Relaxed structures from a DFT study of these cases:
- bulk wurtzite AlN; stress-free
- bulk fcc Pd; stress-free
- a shorted capacitor of wurtzite AlN (0001) between Pd(111) electrodes; 8 cation planes thick, fcc Pd strained to fit the film, abrupt single-domain model

They can include metastable forms, forms that only their symmetry keeps from distorting, and reference structures, such as a clean host or a free molecule. Many lattices were held, and may come from another functional. Learned potentials proposed many of the starting structures, and made any amorphous part.

A periodic stack of film and electrode (24 Al, 24 N and 20 Pd atoms), relaxed in r2SCAN+rVV10 with its third lattice vector free:
68
Lattice="0 5.3705 0 -4.651 2.6853 0 -0.8597 -0.4771 31.5924" pbc="T T T"
Al -3.133 5.371 0.015
Al -0.034 5.37 0.016
N -4.685 2.685 1.913
N -1.583 2.685 1.853
N -3.133 5.371 1.913
Al -1.583 0.902 2.473
Al -3.127 3.577 2.472
Al -4.69 6.262 2.473
N -1.585 0.902 4.373
N -3.131 3.579 4.373
N -4.69 6.264 4.373
Al -4.686 2.687 4.95
Al -1.585 2.687 4.964
Al -3.135 5.372 4.95
N -4.688 2.688 6.853
N -1.587 2.688 6.86
N -3.137 5.373 6.852
Al -1.587 0.896 7.439
Al -3.139 3.583 7.438
Al -4.686 6.268 7.438
N -1.587 0.895 9.338
N -3.138 3.581 9.337
N -4.687 6.266 9.338
Al -4.687 2.686 9.92
Al -1.588 2.686 9.919
Al -3.138 5.37 9.92
N -4.687 2.684 11.819
N -1.589 2.684 11.819
N -3.138 5.368 11.819
Al -1.588 0.893 12.399
Al -3.138 3.578 12.405
Al -4.688 6.263 12.399
N -1.586 0.891 14.297
N -3.137 3.577 14.308
N -4.687 6.261 14.297
Al -4.692 2.678 14.884
Al -1.58 2.678 14.884
Al -3.136 5.373 14.885
N -4.689 2.677 16.786
N -1.581 2.678 16.785
N -3.135 5.372 16.788
Al -1.583 0.891 17.436
Al -3.136 3.576 17.36
Al -4.686 6.259 17.44
Pd -0.735 2.21 19.671
Pd -0.753 4.895 19.67
Pd -3.066 6.251 19.683
Pd -3.069 3.556 19.792
Pd -4.65 6.246 22.027
Pd -2.318 2.211 22.062
Pd -4.656 3.561 22.056
Pd -2.319 4.911 22.064
Pd -1.582 0.875 24.381
Pd -3.911 2.225 24.358
Pd -1.577 3.564 24.368
Pd -3.909 4.909 24.365
Pd -0.822 2.196 26.666
Pd -3.145 3.585 26.66
Pd -0.832 4.905 26.707
Pd -3.191 6.246 26.651
Pd -2.419 2.208 28.807
Pd -4.657 3.504 29.063
Pd -2.43 4.997 29.053
Pd -4.845 6.196 29.062
N -4.023 3.12 31.065
N -0.863 3.12 31.06
N -2.443 5.753 31.056
Al -2.443 2.207 31.514
